Relaxed surfaces of HgAsLiO4 (Cmcm)

Miller indices refer to the conventional cell with roughly a = 6.0 Å, b = 8.8 Å, c = 6.6 Å. A slab's termination, or an adsorbate's site, needn't be the most stable one. Unless it was free, the lattice is the bulk crystal's, which may come from another functional.

A (001) slab (8 As, 8 Hg, 8 Li and 32 O atoms), relaxed in r2SCAN:
56
Lattice="5.4429 0 0 -1.7392 10.2364 0 0 0 26.9979" pbc="T T F"
Hg 5.184 0.578 7.44
O 2.634 8.955 7.488
O 0.665 2.415 7.654
O 4.404 4.741 7.784
O 0.211 9.976 8.359
Li -0.845 6.434 8.529
As -0.456 3.421 8.571
O 0.832 7.207 8.606
As 1.353 8.781 8.644
Li 2.182 1.654 8.858
O 3.877 2.292 9.098
O 0.405 3.902 9.995
Hg 1.978 5.284 10.068
O 2.039 9.035 10.21
O 3.754 6.406 10.374
Hg -1.686 10.224 10.404
O 1.675 1.298 10.701
Li 4.845 3.273 11.713
O 0.678 6.459 11.84
As -0.959 6.913 11.849
O 2.791 3.522 11.861
O -0.791 8.601 11.904
O 4.192 1.322 11.994
As 2.579 1.848 12.035
Li 1.243 8.477 11.953
O 3.67 6.386 13.224
Hg 1.838 5.06 13.393
O 1.839 1.366 13.476
O 0.012 3.752 13.522
Hg 0.014 0.058 13.605
O 1.886 8.968 13.774
As 4.715 3.27 14.963
O 3.103 3.797 15.004
Li -1.131 6.878 15.045
O 4.504 1.596 15.137
O 0.904 6.753 15.094
As 1.072 8.442 15.149
O -0.565 8.895 15.158
Li 2.45 1.846 15.285
O 0.176 3.82 16.297
Hg 1.798 5.131 16.594
O 1.801 8.949 16.624
O 3.517 6.319 16.788
Hg 3.578 10.071 16.93
O 1.447 1.216 17.003
O 3.418 2.826 17.9
Li -0.33 3.464 18.14
As 2.307 1.697 18.427
As 4.202 6.574 18.354
O -0.719 8.147 18.392
Li 0.958 8.921 18.469
O -0.098 5.379 18.638
O 2.891 0.377 19.214
O 1.186 2.704 19.344
O 2.922 6.4 19.51
Hg 2.111 4.54 19.558

A (001) slab (4 As, 4 Hg, 4 Li and 16 O atoms), relaxed in r2SCAN with the first 11 atoms held:
28
Lattice="5.4429 0 0 -1.8519 5.1182 0 0 0 26.8046" pbc="T T F"
O 1.2 1.379 11.892
As 2.849 1.82 11.892
Li 0.654 3.36 11.892
O 2.703 3.521 11.892
O 3.606 1.289 13.306
Hg 0 0 13.499
O -0.015 3.829 13.692
O 0.888 1.598 15.106
Li 2.937 1.758 15.106
As 0.742 3.299 15.106
O 2.391 3.739 15.106
Hg 5.343 0.07 7.04
O -0.071 3.869 7.195
O 0.86 1.626 8.584
As 0.679 3.342 8.589
O 2.354 3.757 8.584
Li 2.827 1.835 8.858
O -0.024 3.836 10.047
Hg 0 0 10.312
O 3.605 1.289 10.464
O -0.002 3.82 16.531
O 3.669 1.244 16.728
Hg -1.837 5.108 16.947
O 1.309 1.324 18.244
As 2.963 1.74 18.218
O 2.791 3.437 18.244
Li 0.788 3.266 18.26
O 3.885 1.093 19.425

A (100) slab (8 As, 8 Hg, 8 Li and 32 O atoms), relaxed in r2SCAN with the first 24 atoms held:
56
Lattice="6.429 0 0 0 8.9112 0 0 0 26.1347" pbc="T T F"
As 4.822 1.288 11.504
Li 1.607 1.394 11.504
O 3.408 2.212 11.504
O 6.236 2.212 11.504
Hg 0 4.456 11.504
Hg 3.214 4.456 11.504
O 0.193 6.7 11.504
O 3.021 6.7 11.504
Li 4.822 7.517 11.504
As 1.607 7.624 11.504
O 4.822 0.19 12.812
O 1.607 8.721 12.812
O 1.607 4.265 13.322
O 4.822 4.646 13.322
Hg 0 0 14.63
Hg 3.214 0 14.63
O 0.193 2.244 14.63
O 3.021 2.244 14.63
Li 4.822 3.061 14.63
As 1.607 3.168 14.63
As 4.822 5.743 14.63
Li 1.607 5.85 14.63
O 3.408 6.667 14.63
O 6.236 6.667 14.63
O 1.607 4.214 7.174
O 4.822 4.697 7.174
Li 4.822 2.934 7.616
Li 1.607 5.978 7.616
O 0.18 2.045 8.055
O 3.034 2.045 8.055
O 3.395 6.867 8.055
O 6.249 6.867 8.055
As 1.607 3.03 8.303
As 4.822 5.881 8.303
Hg 0 0 8.417
Hg 3.214 0 8.417
O 1.607 3.611 9.881
O 4.822 5.301 9.881
O 4.822 0.177 10.208
O 1.607 8.735 10.208
O 1.607 4.279 15.927
O 4.822 4.632 15.927
O 4.822 0.845 16.254
O 1.607 8.066 16.254
Hg 0 4.456 17.718
Hg 3.214 4.456 17.718
As 4.822 1.426 17.832
As 1.607 7.485 17.832
O 3.395 2.411 18.08
O 6.249 2.411 18.08
O 0.18 6.5 18.08
O 3.034 6.5 18.08
Li 1.607 1.522 18.519
Li 4.822 7.389 18.519
O 4.822 0.241 18.96
O 1.607 8.67 18.96
